Relaxed structures from a DFT study of the reaction Ge2H6(g) → GeH3* + GeH3* (dissociative adsorption; the two halves go to facing atoms of two dimer rows) at whichever two nearby dimer atoms give the lowest path (bare Si and bare Si) on clean Si(001)-2×1, strained by +1.5% in its plane

They can include metastable forms and reference structures, such as a clean host or a free molecule. Learned potentials proposed many of the starting structures, and made any amorphous part.

A slab (Ge2H38Si112), relaxed in r2SCAN+rVV10 with the first 64 atoms held:
152
Lattice="15.6054 0 0 0 15.6054 0 0 0 27.5" pbc="T T F"
H 1.951 0.807 6
H 5.852 0.807 6
H 9.753 0.807 6
H 13.655 0.807 6
H 1.951 3.094 6
H 5.852 3.094 6
H 9.753 3.094 6
H 13.655 3.094 6
H 1.951 4.708 6
H 5.852 4.708 6
H 9.753 4.708 6
H 13.655 4.708 6
H 1.951 6.996 6
H 5.852 6.996 6
H 9.753 6.996 6
H 13.655 6.996 6
H 1.951 8.61 6
H 5.852 8.61 6
H 9.753 8.61 6
H 13.655 8.61 6
H 1.951 10.897 6
H 5.852 10.897 6
H 9.753 10.897 6
H 13.655 10.897 6
H 1.951 12.511 6
H 5.852 12.511 6
H 9.753 12.511 6
H 13.655 12.511 6
H 1.951 14.798 6
H 5.852 14.798 6
H 9.753 14.798 6
H 13.655 14.798 6
Si 1.951 1.951 6.955
Si 5.852 1.951 6.955
Si 9.753 1.951 6.955
Si 13.655 1.951 6.955
Si 1.951 5.852 6.955
Si 5.852 5.852 6.955
Si 9.753 5.852 6.955
Si 13.655 5.852 6.955
Si 1.951 9.753 6.955
Si 5.852 9.753 6.955
Si 9.753 9.753 6.955
Si 13.655 9.753 6.955
Si 1.951 13.655 6.955
Si 5.852 13.655 6.955
Si 9.753 13.655 6.955
Si 13.655 13.655 6.955
Si 0 1.951 8.3
Si 3.901 1.951 8.3
Si 7.803 1.951 8.3
Si 11.704 1.951 8.3
Si 0 5.852 8.3
Si 3.901 5.852 8.3
Si 7.803 5.852 8.3
Si 11.704 5.852 8.3
Si 0 9.753 8.3
Si 3.901 9.753 8.3
Si 7.803 9.753 8.3
Si 11.704 9.753 8.3
Si 0 13.655 8.3
Si 3.901 13.655 8.3
Si 7.803 13.655 8.3
Si 11.704 13.655 8.3
Si 7.787 0 9.646
Si 11.731 0.001 9.64
Si 3.929 3.899 9.648
Si 7.757 3.902 9.638
Si 11.719 3.905 9.65
Si 15.549 3.904 9.645
Si 7.787 7.798 9.637
Si 11.748 7.796 9.63
Si 15.564 7.807 9.648
Si 3.946 11.707 9.631
Si 7.774 11.705 9.633
Si 11.737 11.706 9.631
Si 15.557 11.702 9.642
Si 3.958 15.6 9.647
Si 3.934 7.809 9.652
Si 15.575 15.603 9.652
Si 1.932 3.899 10.888
Si 9.726 3.915 10.899
Si 1.94 7.826 10.913
Si 9.777 7.785 10.881
Si 1.955 11.713 10.863
Si 9.756 11.705 10.875
Si 1.971 15.601 10.897
Si 9.763 15.598 10.916
Si 13.647 0.004 11.075
Si 5.845 3.896 11.087
Si 13.632 3.914 11.096
Si 5.868 7.795 11.064
Si 13.649 7.796 11.082
Si 5.857 11.713 11.067
Si 13.641 11.694 11.082
Si 5.879 15.603 11.09
Si 9.849 9.746 12.13
Si 1.958 1.951 12.215
Si 9.743 1.959 12.194
Si 1.904 5.853 12.195
Si 9.751 5.855 12.215
Si 1.96 9.804 12.224
Si 2.005 13.635 12.191
Si 9.793 13.637 12.205
Si 5.903 9.75 12.431
Si 5.878 1.949 12.493
Si 13.627 1.952 12.472
Si 5.907 5.855 12.474
Si 13.634 5.862 12.503
Si 13.574 9.742 12.473
Si 5.872 13.649 12.485
Si 13.559 13.655 12.452
Si 8.002 9.752 13.566
Si 0.033 13.656 13.621
Si 3.813 1.828 13.724
Si 11.574 1.888 13.711
Si 0.085 2.035 13.704
Si 7.932 2.074 13.738
Si 0.11 5.841 13.718
Si 3.825 5.842 13.662
Si 7.951 5.789 13.747
Si 0.029 9.641 13.7
Si 3.865 9.793 13.694
Si 11.546 9.767 13.738
Si 7.938 13.601 13.701
Si 3.809 13.71 13.717
Si 11.58 6.003 13.751
Si 11.544 13.585 13.761
Si 1.053 0.013 14.408
Si 8.83 0.028 14.445
Si 2.86 3.847 14.422
Si 10.703 3.951 14.442
Si 2.842 7.82 14.415
Si 0.866 11.663 14.44
Si 8.777 7.816 14.662
Si 8.797 11.644 14.745
Si 3.223 11.728 14.873
Si 0.647 3.916 15.025
Si 0.63 7.775 15.031
Si 11.043 15.576 15.003
Si 8.478 3.925 15.141
Si 3.263 15.573 15.102
Si 11.12 7.876 15.168
Si 11.173 11.668 15.152
H 5.741 7.859 15.952
H 8.136 8.037 16.218
H 8.218 11.463 16.234
Ge 6.434 11.226 16.256
H 3.425 11.701 16.35
Ge 6.718 8.76 16.735
H 6.686 11.594 17.773
H 6.78 8.172 18.156

A slab (Ge2H38Si112), relaxed in r2SCAN+rVV10 with the first 64 atoms held:
152
Lattice="15.6054 0 0 0 15.6054 0 0 0 27.5" pbc="T T F"
H 1.951 0.807 6
H 5.852 0.807 6
H 9.753 0.807 6
H 13.655 0.807 6
H 1.951 3.094 6
H 5.852 3.094 6
H 9.753 3.094 6
H 13.655 3.094 6
H 1.951 4.708 6
H 5.852 4.708 6
H 9.753 4.708 6
H 13.655 4.708 6
H 1.951 6.996 6
H 5.852 6.996 6
H 9.753 6.996 6
H 13.655 6.996 6
H 1.951 8.61 6
H 5.852 8.61 6
H 9.753 8.61 6
H 13.655 8.61 6
H 1.951 10.897 6
H 5.852 10.897 6
H 9.753 10.897 6
H 13.655 10.897 6
H 1.951 12.511 6
H 5.852 12.511 6
H 9.753 12.511 6
H 13.655 12.511 6
H 1.951 14.798 6
H 5.852 14.798 6
H 9.753 14.798 6
H 13.655 14.798 6
Si 1.951 1.951 6.955
Si 5.852 1.951 6.955
Si 9.753 1.951 6.955
Si 13.655 1.951 6.955
Si 1.951 5.852 6.955
Si 5.852 5.852 6.955
Si 9.753 5.852 6.955
Si 13.655 5.852 6.955
Si 1.951 9.753 6.955
Si 5.852 9.753 6.955
Si 9.753 9.753 6.955
Si 13.655 9.753 6.955
Si 1.951 13.655 6.955
Si 5.852 13.655 6.955
Si 9.753 13.655 6.955
Si 13.655 13.655 6.955
Si 0 1.951 8.3
Si 3.901 1.951 8.3
Si 7.803 1.951 8.3
Si 11.704 1.951 8.3
Si 0 5.852 8.3
Si 3.901 5.852 8.3
Si 7.803 5.852 8.3
Si 11.704 5.852 8.3
Si 0 9.753 8.3
Si 3.901 9.753 8.3
Si 7.803 9.753 8.3
Si 11.704 9.753 8.3
Si 0 13.655 8.3
Si 3.901 13.655 8.3
Si 7.803 13.655 8.3
Si 11.704 13.655 8.3
Si 3.953 0.002 9.637
Si 7.784 0.004 9.64
Si 11.758 0 9.645
Si 15.58 0.001 9.644
Si 3.918 3.901 9.647
Si 7.74 3.901 9.64
Si 11.719 3.901 9.646
Si 15.547 3.901 9.637
Si 3.954 7.801 9.638
Si 7.784 7.799 9.641
Si 11.76 7.803 9.644
Si 15.585 7.804 9.646
Si 3.917 11.704 9.644
Si 7.762 11.703 9.643
Si 11.733 11.704 9.64
Si 15.544 11.703 9.636
Si 1.973 0.002 10.878
Si 9.772 0.011 10.89
Si 1.92 3.902 10.883
Si 9.717 3.901 10.884
Si 1.977 7.808 10.887
Si 9.774 7.79 10.889
Si 1.917 11.703 10.88
Si 9.747 11.703 10.891
Si 5.873 0.012 11.075
Si 5.828 3.901 11.094
Si 13.634 3.9 11.083
Si 5.872 7.791 11.078
Si 13.678 7.81 11.095
Si 5.838 11.701 11.075
Si 13.639 11.704 11.089
Si 13.676 15.599 11.095
Si 1.953 1.95 12.189
Si 9.754 1.958 12.198
Si 9.755 5.843 12.197
Si 1.95 5.853 12.189
Si 9.811 9.745 12.188
Si 1.95 9.755 12.194
Si 1.938 13.659 12.176
Si 9.808 13.66 12.189
Si 5.854 1.95 12.494
Si 13.665 1.953 12.479
Si 13.666 5.849 12.477
Si 5.854 5.852 12.495
Si 5.83 9.746 12.461
Si 13.658 9.76 12.495
Si 13.656 13.649 12.496
Si 5.83 13.661 12.452
Si 3.785 1.841 13.719
Si 11.604 1.864 13.71
Si 0.121 2.043 13.716
Si 7.919 2.073 13.732
Si 7.921 5.732 13.734
Si 0.119 5.757 13.716
Si 11.606 5.937 13.706
Si 3.784 5.955 13.716
Si 3.772 9.665 13.704
Si 7.905 9.728 13.665
Si 11.592 9.741 13.728
Si 0.119 9.878 13.726
Si 0.118 13.531 13.723
Si 7.9 13.675 13.665
Si 11.588 13.666 13.729
Si 3.763 13.753 13.671
Si 8.88 0.059 14.415
Si 2.906 3.898 14.441
Si 10.715 3.901 14.44
Si 8.889 7.742 14.417
Si 0.992 7.822 14.43
Si 8.935 11.702 14.385
Si 0.997 15.584 14.429
Si 2.968 11.714 14.581
Si 11.128 11.703 15.005
Si 0.68 3.899 15.118
Si 8.486 3.901 15.15
Si 3.221 7.811 15.113
Si 11.097 7.818 15.071
Si 3.232 15.583 15.114
Si 11.085 15.587 15.07
Si 0.649 11.706 15.199
H 3.793 12.005 16.1
H 7.36 11.419 16.633
H 6.592 13.731 17.158
H 4.054 10.01 17.536
Ge 4.268 11.515 17.552
Ge 6.551 12.278 17.603
H 3.288 12.221 18.476
H 7.102 12.126 19.013

A slab (Ge2H38Si112), relaxed in r2SCAN+rVV10 with the first 64 atoms held:
152
Lattice="15.6054 0 0 0 15.6054 0 0 0 27.5" pbc="T T F"
H 1.951 0.807 6
H 5.852 0.807 6
H 9.753 0.807 6
H 13.655 0.807 6
H 1.951 3.094 6
H 5.852 3.094 6
H 9.753 3.094 6
H 13.655 3.094 6
H 1.951 4.708 6
H 5.852 4.708 6
H 9.753 4.708 6
H 13.655 4.708 6
H 1.951 6.996 6
H 5.852 6.996 6
H 9.753 6.996 6
H 13.655 6.996 6
H 1.951 8.61 6
H 5.852 8.61 6
H 9.753 8.61 6
H 13.655 8.61 6
H 1.951 10.897 6
H 5.852 10.897 6
H 9.753 10.897 6
H 13.655 10.897 6
H 1.951 12.511 6
H 5.852 12.511 6
H 9.753 12.511 6
H 13.655 12.511 6
H 1.951 14.798 6
H 5.852 14.798 6
H 9.753 14.798 6
H 13.655 14.798 6
Si 1.951 1.951 6.955
Si 5.852 1.951 6.955
Si 9.753 1.951 6.955
Si 13.655 1.951 6.955
Si 1.951 5.852 6.955
Si 5.852 5.852 6.955
Si 9.753 5.852 6.955
Si 13.655 5.852 6.955
Si 1.951 9.753 6.955
Si 5.852 9.753 6.955
Si 9.753 9.753 6.955
Si 13.655 9.753 6.955
Si 1.951 13.655 6.955
Si 5.852 13.655 6.955
Si 9.753 13.655 6.955
Si 13.655 13.655 6.955
Si 0 1.951 8.3
Si 3.901 1.951 8.3
Si 7.803 1.951 8.3
Si 11.704 1.951 8.3
Si 0 5.852 8.3
Si 3.901 5.852 8.3
Si 7.803 5.852 8.3
Si 11.704 5.852 8.3
Si 0 9.753 8.3
Si 3.901 9.753 8.3
Si 7.803 9.753 8.3
Si 11.704 9.753 8.3
Si 0 13.655 8.3
Si 3.901 13.655 8.3
Si 7.803 13.655 8.3
Si 11.704 13.655 8.3
Si 3.96 0.002 9.636
Si 7.789 0.002 9.644
Si 11.755 0 9.648
Si 15.58 -0.001 9.647
Si 3.918 3.901 9.647
Si 7.741 3.902 9.639
Si 11.717 3.901 9.644
Si 15.544 3.902 9.637
Si 3.96 7.8 9.635
Si 7.789 7.8 9.643
Si 11.758 7.802 9.646
Si 15.581 7.803 9.647
Si 3.917 11.704 9.643
Si 7.757 11.704 9.64
Si 11.735 11.705 9.635
Si 15.544 11.704 9.637
Si 1.979 0.002 10.875
Si 9.774 0.006 10.903
Si 1.916 3.901 10.882
Si 9.719 3.903 10.88
Si 1.98 7.801 10.876
Si 9.778 7.796 10.897
Si 1.918 11.704 10.88
Si 9.746 11.708 10.876
Si 5.877 0.009 11.079
Si 5.827 3.9 11.092
Si 13.63 3.901 11.084
Si 5.876 7.791 11.076
Si 13.674 7.81 11.098
Si 5.834 11.704 11.075
Si 13.638 11.704 11.089
Si 13.673 15.597 11.1
Si 1.952 1.949 12.188
Si 9.748 1.963 12.198
Si 9.749 5.843 12.197
Si 1.953 5.855 12.188
Si 1.95 9.75 12.185
Si 9.817 9.76 12.174
Si 9.808 13.65 12.189
Si 1.947 13.658 12.183
Si 5.857 1.951 12.494
Si 13.659 1.954 12.483
Si 13.658 5.848 12.482
Si 5.857 5.851 12.493
Si 5.837 9.747 12.457
Si 13.639 9.763 12.497
Si 13.638 13.644 12.5
Si 5.836 13.658 12.462
Si 7.928 9.751 13.63
Si 3.786 1.845 13.716
Si 11.595 1.87 13.711
Si 0.118 2.049 13.716
Si 7.919 2.075 13.733
Si 0.117 5.75 13.715
Si 7.919 5.731 13.732
Si 11.595 5.937 13.713
Si 3.787 5.955 13.716
Si 3.785 9.643 13.71
Si 11.575 9.784 13.734
Si 0.112 9.856 13.709
Si 0.112 13.551 13.71
Si 11.574 13.619 13.74
Si 7.916 13.654 13.655
Si 3.781 13.764 13.707
Si 8.851 0.048 14.424
Si 2.906 3.9 14.439
Si 10.698 3.904 14.45
Si 0.993 7.805 14.44
Si 8.861 7.757 14.414
Si 2.909 11.703 14.424
Si 0.997 15.601 14.443
Si 8.873 11.7 14.579
Si 11.068 7.837 15.04
Si 11.06 15.574 15.028
Si 3.231 -0.001 15.137
Si 0.679 3.9 15.126
Si 3.228 7.802 15.135
Si 0.688 11.702 15.119
Si 11.16 11.699 15.106
Si 8.469 3.904 15.164
H 5.743 11.838 15.679
H 8.158 11.643 16.232
H 6.591 8.25 16.46
Ge 6.671 11.472 16.835
Ge 6.473 9.209 17.635
H 6.647 12.565 17.899
H 5.106 9.086 18.29
H 7.584 8.967 18.643

A slab (Ge2H38Si112), relaxed in r2SCAN+rVV10 with the first 64 atoms held:
152
Lattice="15.6054 0 0 0 15.6054 0 0 0 27.5" pbc="T T F"
H 1.951 0.807 6
H 5.852 0.807 6
H 9.753 0.807 6
H 13.655 0.807 6
H 1.951 3.094 6
H 5.852 3.094 6
H 9.753 3.094 6
H 13.655 3.094 6
H 1.951 4.708 6
H 5.852 4.708 6
H 9.753 4.708 6
H 13.655 4.708 6
H 1.951 6.996 6
H 5.852 6.996 6
H 9.753 6.996 6
H 13.655 6.996 6
H 1.951 8.61 6
H 5.852 8.61 6
H 9.753 8.61 6
H 13.655 8.61 6
H 1.951 10.897 6
H 5.852 10.897 6
H 9.753 10.897 6
H 13.655 10.897 6
H 1.951 12.511 6
H 5.852 12.511 6
H 9.753 12.511 6
H 13.655 12.511 6
H 1.951 14.798 6
H 5.852 14.798 6
H 9.753 14.798 6
H 13.655 14.798 6
Si 1.951 1.951 6.955
Si 5.852 1.951 6.955
Si 9.753 1.951 6.955
Si 13.655 1.951 6.955
Si 1.951 5.852 6.955
Si 5.852 5.852 6.955
Si 9.753 5.852 6.955
Si 13.655 5.852 6.955
Si 1.951 9.753 6.955
Si 5.852 9.753 6.955
Si 9.753 9.753 6.955
Si 13.655 9.753 6.955
Si 1.951 13.655 6.955
Si 5.852 13.655 6.955
Si 9.753 13.655 6.955
Si 13.655 13.655 6.955
Si 0 1.951 8.3
Si 3.901 1.951 8.3
Si 7.803 1.951 8.3
Si 11.704 1.951 8.3
Si 0 5.852 8.3
Si 3.901 5.852 8.3
Si 7.803 5.852 8.3
Si 11.704 5.852 8.3
Si 0 9.753 8.3
Si 3.901 9.753 8.3
Si 7.803 9.753 8.3
Si 11.704 9.753 8.3
Si 0 13.655 8.3
Si 3.901 13.655 8.3
Si 7.803 13.655 8.3
Si 11.704 13.655 8.3
Si 11.748 0.003 9.638
Si 15.579 0.004 9.644
Si 3.924 3.898 9.643
Si 7.774 3.901 9.643
Si 11.74 3.902 9.648
Si 15.557 3.902 9.643
Si 3.928 7.808 9.645
Si 7.762 7.808 9.634
Si 11.746 7.8 9.637
Si 15.565 7.8 9.637
Si 3.942 11.705 9.64
Si 7.758 11.704 9.642
Si 11.729 11.704 9.648
Si 15.576 11.702 9.645
Si 3.946 15.601 9.64
Si 7.775 15.601 9.644
Si 1.965 0.001 10.889
Si 1.934 3.899 10.892
Si 9.756 3.909 10.902
Si 1.938 7.805 10.891
Si 9.752 7.809 10.864
Si 1.962 11.7 10.891
Si 9.735 11.701 10.896
Si 9.767 15.599 10.886
Si 13.663 0.015 11.082
Si 5.848 3.895 11.067
Si 13.651 3.906 11.1
Si 5.848 7.822 11.077
Si 13.656 7.788 11.083
Si 5.849 11.708 11.09
Si 13.653 11.701 11.078
Si 5.862 15.586 11.087
Si 1.949 1.949 12.206
Si 9.806 1.945 12.192
Si 1.899 5.853 12.189
Si 9.781 5.872 12.18
Si 9.729 9.744 12.173
Si 1.954 9.752 12.21
Si 2.004 13.654 12.186
Si 9.752 13.654 12.206
Si 5.864 5.855 12.437
Si 5.835 1.943 12.458
Si 13.639 1.953 12.501
Si 13.667 5.854 12.507
Si 13.666 9.746 12.463
Si 5.867 9.762 12.494
Si 5.838 13.647 12.51
Si 13.634 13.66 12.456
Si 3.794 1.838 13.724
Si 7.903 1.929 13.673
Si 11.575 1.935 13.742
Si 0.101 2.058 13.726
Si 11.578 5.828 13.699
Si 0.133 5.854 13.739
Si 3.807 5.857 13.664
Si 7.919 5.916 13.668
Si 0.105 9.644 13.727
Si 11.592 9.702 13.659
Si 7.948 9.803 13.705
Si 3.804 9.866 13.727
Si 7.911 13.535 13.735
Si 0.097 13.66 13.663
Si 3.766 13.653 13.741
Si 11.594 13.759 13.725
Si 1.066 0.044 14.424
Si 2.845 3.863 14.42
Si 8.887 3.918 14.41
Si 2.844 7.851 14.424
Si 1.059 11.666 14.421
Si 10.685 11.719 14.431
Si 8.879 15.545 14.434
Si 8.548 7.839 14.895
Si 10.957 7.786 14.898
Si 11.087 3.902 15.003
Si 11.086 0.024 15.1
Si 0.638 3.935 15.074
Si 0.635 7.769 15.083
Si 3.265 11.736 15.084
Si 8.469 11.672 15.099
Si 3.274 15.57 15.082
H 6.096 7.82 16.964
H 13.366 7.801 17.03
Ge 7.619 7.737 17.078
Ge 11.842 7.889 17.1
H 7.983 6.412 17.742
H 11.453 9.216 17.748
H 11.312 6.745 17.956
H 8.109 8.885 17.952

A slab (Ge2H38Si112), relaxed in r2SCAN+rVV10 with the first 64 atoms held:
152
Lattice="15.6054 0 0 0 15.6054 0 0 0 27.5" pbc="T T F"
H 1.951 0.807 6
H 5.852 0.807 6
H 9.753 0.807 6
H 13.655 0.807 6
H 1.951 3.094 6
H 5.852 3.094 6
H 9.753 3.094 6
H 13.655 3.094 6
H 1.951 4.708 6
H 5.852 4.708 6
H 9.753 4.708 6
H 13.655 4.708 6
H 1.951 6.996 6
H 5.852 6.996 6
H 9.753 6.996 6
H 13.655 6.996 6
H 1.951 8.61 6
H 5.852 8.61 6
H 9.753 8.61 6
H 13.655 8.61 6
H 1.951 10.897 6
H 5.852 10.897 6
H 9.753 10.897 6
H 13.655 10.897 6
H 1.951 12.511 6
H 5.852 12.511 6
H 9.753 12.511 6
H 13.655 12.511 6
H 1.951 14.798 6
H 5.852 14.798 6
H 9.753 14.798 6
H 13.655 14.798 6
Si 1.951 1.951 6.955
Si 5.852 1.951 6.955
Si 9.753 1.951 6.955
Si 13.655 1.951 6.955
Si 1.951 5.852 6.955
Si 5.852 5.852 6.955
Si 9.753 5.852 6.955
Si 13.655 5.852 6.955
Si 1.951 9.753 6.955
Si 5.852 9.753 6.955
Si 9.753 9.753 6.955
Si 13.655 9.753 6.955
Si 1.951 13.655 6.955
Si 5.852 13.655 6.955
Si 9.753 13.655 6.955
Si 13.655 13.655 6.955
Si 0 1.951 8.3
Si 3.901 1.951 8.3
Si 7.803 1.951 8.3
Si 11.704 1.951 8.3
Si 0 5.852 8.3
Si 3.901 5.852 8.3
Si 7.803 5.852 8.3
Si 11.704 5.852 8.3
Si 0 9.753 8.3
Si 3.901 9.753 8.3
Si 7.803 9.753 8.3
Si 11.704 9.753 8.3
Si 0 13.655 8.3
Si 3.901 13.655 8.3
Si 7.803 13.655 8.3
Si 11.704 13.655 8.3
Si 3.964 0 9.638
Si 7.788 0 9.644
Si 11.767 0 9.639
Si 15.589 0 9.646
Si 3.92 3.902 9.645
Si 7.746 3.902 9.645
Si 11.719 3.9 9.645
Si 15.546 3.9 9.637
Si 3.963 7.803 9.638
Si 7.777 7.803 9.638
Si 11.762 7.803 9.636
Si 15.591 7.803 9.644
Si 3.92 11.704 9.645
Si 7.746 11.703 9.645
Si 11.718 11.706 9.645
Si 15.545 11.706 9.637
Si 1.984 0.001 10.879
Si 9.788 0 10.88
Si 1.919 3.902 10.879
Si 9.727 3.902 10.893
Si 1.985 7.803 10.882
Si 9.775 7.803 10.867
Si 1.919 11.704 10.879
Si 9.726 11.702 10.895
Si 5.878 0 11.088
Si 13.68 0 11.092
Si 5.827 3.904 11.093
Si 13.63 3.894 11.082
Si 5.873 7.803 11.089
Si 13.678 7.803 11.081
Si 5.827 11.701 11.093
Si 13.63 11.711 11.082
Si 9.755 1.946 12.196
Si 1.948 1.952 12.186
Si 1.951 5.852 12.19
Si 9.723 5.861 12.174
Si 9.722 9.744 12.178
Si 1.951 9.755 12.189
Si 1.949 13.654 12.185
Si 9.755 13.66 12.195
Si 5.848 1.949 12.486
Si 13.652 1.95 12.492
Si 13.665 5.847 12.47
Si 5.858 5.855 12.492
Si 5.857 9.751 12.492
Si 13.664 9.758 12.47
Si 5.848 13.657 12.487
Si 13.652 13.656 12.493
Si 11.586 1.837 13.729
Si 3.78 1.851 13.714
Si 7.913 2.043 13.718
Si 0.117 2.053 13.716
Si 0.116 5.744 13.717
Si 7.936 5.813 13.702
Si 11.584 5.894 13.662
Si 3.787 5.956 13.717
Si 3.786 9.651 13.715
Si 11.584 9.712 13.666
Si 7.934 9.792 13.706
Si 0.117 9.858 13.714
Si 0.118 13.55 13.715
Si 7.914 13.563 13.716
Si 3.78 13.758 13.715
Si 11.585 13.769 13.728
Si 1 0 14.442
Si 2.901 3.905 14.443
Si 10.672 3.876 14.435
Si 0.99 7.801 14.44
Si 2.901 11.703 14.443
Si 10.671 11.731 14.435
Si 8.803 0 14.453
Si 8.492 7.801 14.882
Si 10.902 7.802 14.898
Si 3.225 0.002 15.128
Si 0.671 3.899 15.136
Si 8.455 3.923 15.075
Si 3.216 7.804 15.125
Si 0.672 11.703 15.131
Si 8.455 11.684 15.076
Si 11.033 0 15.151
H 13.405 7.977 16.898
H 6.168 7.606 17.1
Ge 7.686 7.779 17.117
Ge 11.895 7.794 17.055
H 11.636 6.467 17.761
H 8.028 9.087 17.823
H 8.307 6.621 17.894
H 11.351 8.935 17.91

A slab (Ge2H38Si112), relaxed in r2SCAN+rVV10 with the first 64 atoms held:
152
Lattice="15.6054 0 0 0 15.6054 0 0 0 27.5" pbc="T T F"
H 1.951 0.807 6
H 5.852 0.807 6
H 9.753 0.807 6
H 13.655 0.807 6
H 1.951 3.094 6
H 5.852 3.094 6
H 9.753 3.094 6
H 13.655 3.094 6
H 1.951 4.708 6
H 5.852 4.708 6
H 9.753 4.708 6
H 13.655 4.708 6
H 1.951 6.996 6
H 5.852 6.996 6
H 9.753 6.996 6
H 13.655 6.996 6
H 1.951 8.61 6
H 5.852 8.61 6
H 9.753 8.61 6
H 13.655 8.61 6
H 1.951 10.897 6
H 5.852 10.897 6
H 9.753 10.897 6
H 13.655 10.897 6
H 1.951 12.511 6
H 5.852 12.511 6
H 9.753 12.511 6
H 13.655 12.511 6
H 1.951 14.798 6
H 5.852 14.798 6
H 9.753 14.798 6
H 13.655 14.798 6
Si 1.951 1.951 6.955
Si 5.852 1.951 6.955
Si 9.753 1.951 6.955
Si 13.655 1.951 6.955
Si 1.951 5.852 6.955
Si 5.852 5.852 6.955
Si 9.753 5.852 6.955
Si 13.655 5.852 6.955
Si 1.951 9.753 6.955
Si 5.852 9.753 6.955
Si 9.753 9.753 6.955
Si 13.655 9.753 6.955
Si 1.951 13.655 6.955
Si 5.852 13.655 6.955
Si 9.753 13.655 6.955
Si 13.655 13.655 6.955
Si 0 1.951 8.3
Si 3.901 1.951 8.3
Si 7.803 1.951 8.3
Si 11.704 1.951 8.3
Si 0 5.852 8.3
Si 3.901 5.852 8.3
Si 7.803 5.852 8.3
Si 11.704 5.852 8.3
Si 0 9.753 8.3
Si 3.901 9.753 8.3
Si 7.803 9.753 8.3
Si 11.704 9.753 8.3
Si 0 13.655 8.3
Si 3.901 13.655 8.3
Si 7.803 13.655 8.3
Si 11.704 13.655 8.3
Si 15.57 0.001 9.634
Si 3.928 3.902 9.638
Si 7.777 3.903 9.646
Si 15.563 3.899 9.645
Si 3.929 7.805 9.639
Si 7.766 7.806 9.644
Si 11.732 7.802 9.639
Si 15.569 7.801 9.632
Si 3.947 11.704 9.628
Si 7.776 11.705 9.64
Si 11.744 11.706 9.645
Si 15.582 11.707 9.645
Si 3.932 15.603 9.64
Si 11.739 15.603 9.643
Si 11.729 3.902 9.656
Si 7.782 15.599 9.654
Si 1.946 3.902 10.894
Si 9.744 3.904 10.93
Si 1.941 7.815 10.887
Si 9.751 7.792 10.902
Si 1.977 11.704 10.882
Si 9.756 11.705 10.9
Si 1.944 15.595 10.887
Si 9.77 15.598 10.922
Si 13.66 0.012 11.07
Si 5.846 3.904 11.062
Si 13.649 3.897 11.095
Si 5.84 7.807 11.075
Si 13.656 7.793 11.061
Si 5.854 11.704 11.064
Si 13.664 11.713 11.081
Si 5.848 15.603 11.074
Si 1.898 1.944 12.191
Si 9.757 1.946 12.215
Si 1.897 5.861 12.189
Si 9.728 5.865 12.231
Si 9.734 9.747 12.174
Si 1.95 9.762 12.194
Si 1.952 13.647 12.192
Si 9.766 13.631 12.222
Si 13.677 9.747 12.439
Si 13.659 1.942 12.491
Si 5.866 1.954 12.451
Si 5.865 5.851 12.455
Si 13.672 5.857 12.472
Si 5.826 9.759 12.461
Si 5.82 13.652 12.459
Si 13.668 13.672 12.463
Si 7.897 9.723 13.64
Si 11.605 9.715 13.621
Si 11.597 1.848 13.719
Si 0.116 1.926 13.727
Si 3.802 1.935 13.67
Si 7.904 2.048 13.711
Si 7.898 5.823 13.72
Si 0.115 5.878 13.727
Si 3.8 5.872 13.667
Si 11.605 5.89 13.676
Si 0.106 9.663 13.706
Si 3.782 9.881 13.727
Si 3.78 13.53 13.729
Si 7.878 13.634 13.669
Si 0.11 13.752 13.707
Si 11.628 13.788 13.722
Si 8.809 0.027 14.409
Si 2.763 3.904 14.387
Si 10.694 3.876 14.39
Si 2.828 7.865 14.41
Si 0.99 11.707 14.429
Si 10.869 11.74 14.435
Si 2.831 15.547 14.414
Si 8.519 7.801 14.782
Si 8.537 11.686 14.832
Si 10.882 7.813 14.87
Si 0.569 3.902 14.979
Si 8.479 3.921 15.041
Si 0.627 0.016 15.081
Si 11.024 0.012 15.127
Si 0.624 7.791 15.078
Si 3.218 11.704 15.155
H 13.362 7.966 16.89
Ge 11.84 7.912 17.039
Ge 7.917 11.661 17.124
H 6.396 11.54 17.202
H 11.373 9.173 17.763
H 8.553 10.474 17.837
H 8.352 12.956 17.802
H 11.464 6.688 17.867
